Relaxed structures from a DFT study of C on N's site next to interstitial H in BN (P63/mmc); at the measured lattice

They can include metastable forms, forms that only their symmetry keeps from distorting, and reference structures, such as a clean host or a free molecule. Many lattices were held, and may come from another functional. Learned potentials proposed many of the starting structures, and made any amorphous part.

A supercell with the defect (48 B, 1 C, 1 H and 47 N atoms), relaxed in r2SCAN:
97
Lattice="7.512 0 6.661 -7.512 0 6.661 0 -8.6741 -6.661" pbc="T T T"
B 0.008 -7.237 -5.05
C -1.262 -5.069 -1.888
B 3.748 -7.954 -1.656
B -2.566 -5.822 -1.665
B 0.042 -5.822 -1.668
B -3.78 -7.974 -1.63
B -1.263 -7.962 -1.634
B 1.256 -7.975 -1.632
N -2.534 -7.259 -1.617
N 0.01 -7.26 -1.623
N 2.502 -7.237 -1.645
B 2.513 -5.792 -1.639
N 1.27 -5.074 -1.624
B 1.241 -3.622 -1.635
N -0.002 -2.871 -1.619
N -6.253 -7.959 1.649
N 3.763 -7.959 1.65
N 6.267 -7.959 1.628
B 5.016 -7.237 1.612
N -5.001 -5.79 1.648
N 2.511 -5.791 1.647
N 5.015 -5.791 1.564
B 3.763 -5.067 1.61
N 3.763 -3.622 1.625
N -3.749 -7.959 1.67
N -1.245 -7.959 1.67
N 1.259 -7.959 1.669
B -5 -7.236 1.655
B -2.496 -7.236 1.67
B 0.008 -7.236 1.669
B 2.512 -7.236 1.655
N -2.497 -5.791 1.669
N 0.007 -5.791 1.669
B -3.748 -5.067 1.663
B -1.244 -5.068 1.673
B 1.26 -5.067 1.662
N -3.749 -3.622 1.668
N -1.245 -3.622 1.67
N 1.259 -3.622 1.666
B -2.496 -2.899 1.67
B 0.008 -2.899 1.67
B 2.512 -2.899 1.656
N -2.497 -1.453 1.669
N 0.007 -1.453 1.669
N 2.511 -1.454 1.667
B -1.244 -0.731 1.658
B 1.26 -0.731 1.664
H 6.248 -5.07 3.665
B -1.263 -7.952 4.996
B 1.239 -7.954 5.006
N -2.512 -7.231 4.989
N -0.012 -7.231 4.991
N 2.487 -7.237 5.02
B -2.509 -5.788 4.983
B -0.015 -5.788 4.985
B 2.475 -5.792 5.024
N -3.755 -5.066 4.996
N -1.261 -5.064 4.973
N 1.231 -5.066 4.998
N 3.718 -5.074 5.038
B -3.765 -3.621 4.994
B -1.262 -3.62 4.978
B 1.24 -3.621 4.994
B 3.746 -3.622 5.024
B 6.25 -3.562 4.994
N -5.019 -2.901 5.007
N -2.513 -2.898 4.984
N -0.01 -2.898 4.984
N 2.496 -2.901 5.006
N 4.99 -2.871 5.038
B -5.023 -1.457 5.009
B -2.516 -1.455 5
B -0.009 -1.455 5
B 2.498 -1.457 5.011
B 4.992 -1.434 5.029
N -6.267 -0.721 5.013
N -3.772 -0.741 5.012
N -1.261 -0.732 5.006
N 1.248 -0.741 5.013
N 3.743 -0.721 5.016
N 6.25 -0.718 5.017
N 0.008 -5.791 8.226
B -1.244 -5.068 8.196
N -1.245 -3.621 8.224
B 1.261 -5.067 8.272
N 1.259 -3.622 8.288
B -2.497 -2.898 8.271
B 0.009 -2.898 8.271
B 2.512 -2.899 8.318
N -2.497 -1.454 8.308
N 0.007 -1.454 8.308
N 2.511 -1.454 8.328
B -3.748 -0.73 8.325
B -1.244 -0.731 8.316
B 1.26 -0.73 8.324
B 3.764 -0.73 8.326
B -0.006 -1.434 11.689

A supercell with the defect (48 B, 1 C, 1 H and 47 N atoms), relaxed in HSE06:
97
Lattice="7.512 0 6.661 -7.512 0 6.661 0 -8.6741 -6.661" pbc="T T T"
B 0.009 -7.238 -5.046
C -1.263 -5.068 -1.88
B 3.748 -7.953 -1.656
B -2.57 -5.822 -1.663
B 0.043 -5.823 -1.666
B -3.782 -7.974 -1.633
B -1.264 -7.961 -1.636
B 1.255 -7.974 -1.635
N -2.535 -7.259 -1.62
N 0.01 -7.259 -1.625
N 2.501 -7.237 -1.646
B 2.512 -5.792 -1.64
N 1.27 -5.073 -1.626
B 1.24 -3.622 -1.636
N -0.003 -2.869 -1.622
N -6.252 -7.96 1.648
N 3.764 -7.96 1.648
N 6.268 -7.96 1.631
B 5.017 -7.238 1.615
N -5 -5.791 1.647
N 2.513 -5.791 1.646
N 5.016 -5.792 1.574
B 3.764 -5.068 1.613
N 3.764 -3.623 1.627
N -3.748 -7.96 1.666
N -1.244 -7.96 1.666
N 1.26 -7.96 1.665
B -4.999 -7.237 1.654
B -2.495 -7.237 1.666
B 0.009 -7.237 1.666
B 2.513 -7.237 1.653
N -2.496 -5.791 1.667
N 0.008 -5.791 1.666
B -3.747 -5.068 1.661
B -1.243 -5.068 1.67
B 1.261 -5.068 1.659
N -3.748 -3.623 1.665
N -1.244 -3.623 1.668
N 1.26 -3.623 1.663
B -2.495 -2.9 1.667
B 0.009 -2.9 1.667
B 2.513 -2.9 1.654
N -2.496 -1.454 1.666
N 0.008 -1.454 1.666
N 2.512 -1.454 1.664
B -1.243 -0.731 1.656
B 1.261 -0.731 1.661
H 6.247 -5.068 3.674
B -1.264 -7.951 4.998
B 1.237 -7.953 5.006
N -2.513 -7.23 4.992
N -0.013 -7.23 4.993
N 2.485 -7.237 5.018
B -2.51 -5.787 4.987
B -0.016 -5.787 4.988
B 2.473 -5.791 5.023
N -3.755 -5.065 4.999
N -1.263 -5.063 4.979
N 1.23 -5.065 5
N 3.717 -5.073 5.036
B -3.766 -3.621 4.996
B -1.264 -3.619 4.983
B 1.239 -3.621 4.996
B 3.745 -3.622 5.022
B 6.249 -3.559 4.996
N -5.02 -2.901 5.007
N -2.514 -2.898 4.987
N -0.011 -2.897 4.987
N 2.495 -2.901 5.006
N 4.989 -2.869 5.035
B -5.024 -1.456 5.009
B -2.517 -1.454 5
B -0.01 -1.454 5
B 2.497 -1.457 5.01
B 4.992 -1.433 5.026
N -6.268 -0.72 5.012
N -3.773 -0.74 5.01
N -1.263 -0.731 5.005
N 1.248 -0.741 5.012
N 3.742 -0.72 5.014
N 6.249 -0.718 5.016
N 0.009 -5.792 8.235
B -1.243 -5.068 8.207
N -1.244 -3.622 8.233
B 1.262 -5.068 8.275
N 1.26 -3.623 8.29
B -2.496 -2.899 8.274
B 0.01 -2.899 8.274
B 2.513 -2.9 8.316
N -2.496 -1.454 8.307
N 0.008 -1.454 8.307
N 2.512 -1.454 8.325
B -3.747 -0.731 8.322
B -1.243 -0.731 8.313
B 1.261 -0.731 8.321
B 3.765 -0.731 8.323
B -0.007 -1.433 11.687

A supercell with the defect (48 B, 1 C, 1 H and 47 N atoms), relaxed in PBEsol:
97
Lattice="7.512 0 6.661 -7.512 0 6.661 0 -8.6741 -6.661" pbc="T T T"
B 0.011 -7.238 -5.055
C -1.265 -5.068 -1.912
B -2.567 -5.82 -1.676
B 0.037 -5.82 -1.68
B -3.783 -7.973 -1.624
B -1.265 -7.96 -1.634
B 1.253 -7.973 -1.627
B 3.746 -7.954 -1.648
N -2.536 -7.258 -1.617
N 0.007 -7.258 -1.624
N 2.499 -7.237 -1.638
B 2.51 -5.792 -1.634
N 1.266 -5.073 -1.624
B 1.237 -3.622 -1.633
N -0.005 -2.871 -1.617
N -6.25 -7.96 1.645
N 3.766 -7.96 1.646
N 6.27 -7.96 1.623
B 5.018 -7.238 1.606
N -4.998 -5.791 1.645
N 2.514 -5.791 1.643
N 5.017 -5.792 1.558
B 3.766 -5.068 1.603
N 3.766 -3.623 1.619
N -3.746 -7.96 1.669
N -1.242 -7.96 1.67
N 1.262 -7.96 1.669
B -4.997 -7.237 1.652
B -2.493 -7.237 1.67
B 0.011 -7.237 1.67
B 2.515 -7.237 1.652
N -2.494 -5.791 1.672
N 0.01 -5.791 1.672
B -3.745 -5.068 1.663
B -1.241 -5.068 1.676
B 1.263 -5.068 1.661
N -3.746 -3.623 1.668
N -1.242 -3.623 1.674
N 1.262 -3.623 1.666
B -2.493 -2.9 1.672
B 0.011 -2.9 1.672
B 2.514 -2.9 1.653
N -2.494 -1.454 1.668
N 0.01 -1.454 1.668
N 2.514 -1.454 1.665
B -1.241 -0.731 1.656
B 1.263 -0.731 1.662
H 6.243 -5.068 3.628
B -1.266 -7.951 5.003
B 1.236 -7.954 5.013
N -2.515 -7.231 4.996
N -0.014 -7.23 4.996
N 2.484 -7.237 5.026
B -2.512 -5.787 4.989
B -0.018 -5.787 4.989
B 2.472 -5.791 5.029
N -3.758 -5.065 5.003
N -1.264 -5.063 4.977
N 1.229 -5.065 5.003
N 3.717 -5.073 5.038
B -3.768 -3.62 4.999
B -1.265 -3.619 4.982
B 1.238 -3.62 4.999
B 3.744 -3.622 5.025
B 6.247 -3.563 4.984
N -5.023 -2.901 5.013
N -2.516 -2.898 4.988
N -0.012 -2.897 4.988
N 2.494 -2.901 5.011
N 4.988 -2.871 5.038
B -5.026 -1.456 5.016
B -2.518 -1.454 5.004
B -0.012 -1.454 5.004
B 2.495 -1.457 5.019
B 4.99 -1.434 5.037
N -6.27 -0.721 5.021
N -3.775 -0.74 5.018
N -1.264 -0.731 5.009
N 1.246 -0.74 5.021
N 3.741 -0.721 5.026
N 6.247 -0.718 5.025
N 0.011 -5.792 8.219
B -1.241 -5.068 8.19
N -1.242 -3.622 8.217
B 1.264 -5.068 8.266
N 1.262 -3.623 8.283
B -2.494 -2.899 8.263
B 0.012 -2.899 8.265
B 2.515 -2.9 8.316
N -2.494 -1.454 8.303
N 0.01 -1.454 8.304
N 2.514 -1.454 8.327
B -3.745 -0.731 8.322
B -1.241 -0.731 8.312
B 1.263 -0.731 8.322
B 3.767 -0.731 8.324
B -0.009 -1.433 11.697

A supercell with the defect (48 B, 1 C, 1 H and 47 N atoms), relaxed in RPBE:
97
Lattice="7.512 0 6.661 -7.512 0 6.661 0 -8.6741 -6.661" pbc="T T T"
B 0.011 -7.238 -5.052
C -1.264 -5.068 -1.923
B 3.747 -7.954 -1.656
B -2.565 -5.82 -1.675
B 0.037 -5.82 -1.679
B -3.782 -7.973 -1.625
B -1.264 -7.96 -1.633
B 1.253 -7.973 -1.628
N -2.534 -7.257 -1.613
N 0.007 -7.257 -1.62
N 2.5 -7.237 -1.643
B 2.51 -5.792 -1.638
N 1.266 -5.073 -1.622
B 1.238 -3.622 -1.634
N -0.005 -2.872 -1.615
N 6.269 -7.959 1.63
B 5.017 -7.238 1.609
N 2.513 -5.791 1.649
N 5.016 -5.792 1.552
B 3.765 -5.068 1.606
N 3.765 -3.623 1.625
N -6.251 -7.96 1.654
N -3.747 -7.96 1.678
N -1.243 -7.96 1.675
N 1.261 -7.96 1.677
N 3.765 -7.959 1.656
B -4.998 -7.237 1.661
B -2.494 -7.237 1.674
B 0.01 -7.237 1.674
B 2.514 -7.237 1.661
N -4.999 -5.791 1.651
N -2.495 -5.791 1.671
N 0.009 -5.791 1.67
B -3.746 -5.068 1.666
B -1.242 -5.068 1.674
B 1.262 -5.068 1.664
N -3.747 -3.623 1.672
N -1.243 -3.623 1.671
N 1.261 -3.623 1.67
B -2.494 -2.899 1.675
B 0.01 -2.899 1.674
B 2.514 -2.9 1.661
N -2.495 -1.454 1.675
N 0.009 -1.454 1.676
N 2.513 -1.454 1.676
B -1.242 -0.731 1.664
B 1.262 -0.731 1.672
H 6.245 -5.068 3.628
B -1.264 -7.952 4.993
B 1.237 -7.954 5.006
N -2.514 -7.231 4.984
N -0.013 -7.231 4.985
N 2.485 -7.237 5.022
B -2.511 -5.787 4.975
B -0.017 -5.787 4.976
B 2.474 -5.791 5.025
N -3.757 -5.065 4.992
N -1.263 -5.063 4.961
N 1.23 -5.065 4.993
N 3.719 -5.073 5.04
B -3.767 -3.621 4.991
B -1.264 -3.619 4.97
B 1.239 -3.621 4.99
B 3.745 -3.622 5.024
B 6.248 -3.565 4.984
N -5.022 -2.901 5.008
N -2.515 -2.898 4.978
N -0.012 -2.897 4.977
N 2.494 -2.901 5.005
N 4.989 -2.872 5.041
B -5.025 -1.457 5.012
B -2.518 -1.454 4.999
B -0.011 -1.454 4.998
B 2.496 -1.457 5.014
B 4.991 -1.434 5.034
N -6.269 -0.721 5.017
N -3.774 -0.74 5.015
N -1.263 -0.731 5.005
N 1.247 -0.74 5.017
N 3.742 -0.721 5.021
N 6.248 -0.719 5.02
N 0.01 -5.792 8.214
B -1.242 -5.068 8.186
N -1.243 -3.621 8.212
B 1.263 -5.068 8.268
N 1.261 -3.623 8.289
B -2.495 -2.899 8.267
B 0.011 -2.899 8.269
B 2.514 -2.899 8.324
N -2.495 -1.454 8.312
N 0.009 -1.454 8.313
N 2.513 -1.454 8.338
B -3.746 -0.731 8.332
B -1.242 -0.731 8.32
B 1.262 -0.731 8.333
B 3.766 -0.731 8.334
B -0.008 -1.434 11.694
